Relaxed structures: R-3m Bi2Te2Se(0001) on R-3m GeSb2Te4(0001)

1 cell of Bi2Te2Se(0001) on 1 of GeSb2Te4(0001), with [11-20] along [1-210]; the film is strained by −1.1% and −1.1% in the plane and +2.3% along its normal. The learned potential PET-MAD placed the film on the substrate, for up to three pairs of terminations. DFT then relaxed up to 6 Å on each side of the interface, with the rest of the substrate held and the rest of the film rigid, and the same atoms of each slab alone.

The interface (6 Bi, 2 Ge, 4 Sb, 3 Se and 14 Te atoms), relaxed in r2SCAN+rVV10:
29
Lattice="4.2598 0 0 -2.1299 3.6891 0 0 0 69.12" pbc="T T F"
Te 0.002 2.46 6.606
Sb 2.136 1.232 8.306
Te 0.001 0.002 10.316
Ge 0 2.459 11.972
Te 2.13 1.23 13.661
Sb 0 0 15.67
Te 0 2.459 17.37
Te 2.13 1.23 20.325
Sb 0 0 22.025
Te 0 2.459 24.033
Ge 2.13 1.23 25.722
Te -2.117 3.684 27.399
Sb -0.016 2.47 29.396
Te 2.143 1.224 31.103
Te -0.009 0.02 34.141
Bi -0.008 2.479 35.921
Se 2.126 1.247 37.79
Bi -0.002 0.018 39.655
Te -0.003 2.477 41.438
Te 2.127 1.247 44.685
Bi -0.003 0.018 46.467
Se -0.003 2.477 48.337
Bi 2.127 1.248 50.204
Te -0.003 0.018 51.986
Te -0.003 2.477 55.233
Bi 2.127 1.248 57.015
Se 0.001 0.02 58.875
Bi 0.003 2.482 60.743
Te 2.135 1.252 62.522

The strained slab of R-3m Bi2Te2Se(0001) alone (6 Bi, 3 Se and 6 Te atoms), relaxed in r2SCAN+rVV10:
15
Lattice="4.2598 0 0 -2.1299 3.6891 0 0 0 43.2" pbc="T T F"
Te -0.009 0.026 7.413
Bi -0.009 2.486 9.193
Se 2.123 1.255 11.064
Bi -0.008 0.024 12.92
Te -0.009 2.483 14.702
Te 2.121 1.253 17.95
Bi -0.008 0.023 19.732
Se -0.008 2.482 21.602
Bi 2.122 1.254 23.468
Te -0.009 0.024 25.25
Te -0.009 2.482 28.498
Bi 2.122 1.253 30.28
Se -0.004 0.026 32.139
Bi -0.002 2.488 34.008
Te 2.13 1.257 35.787
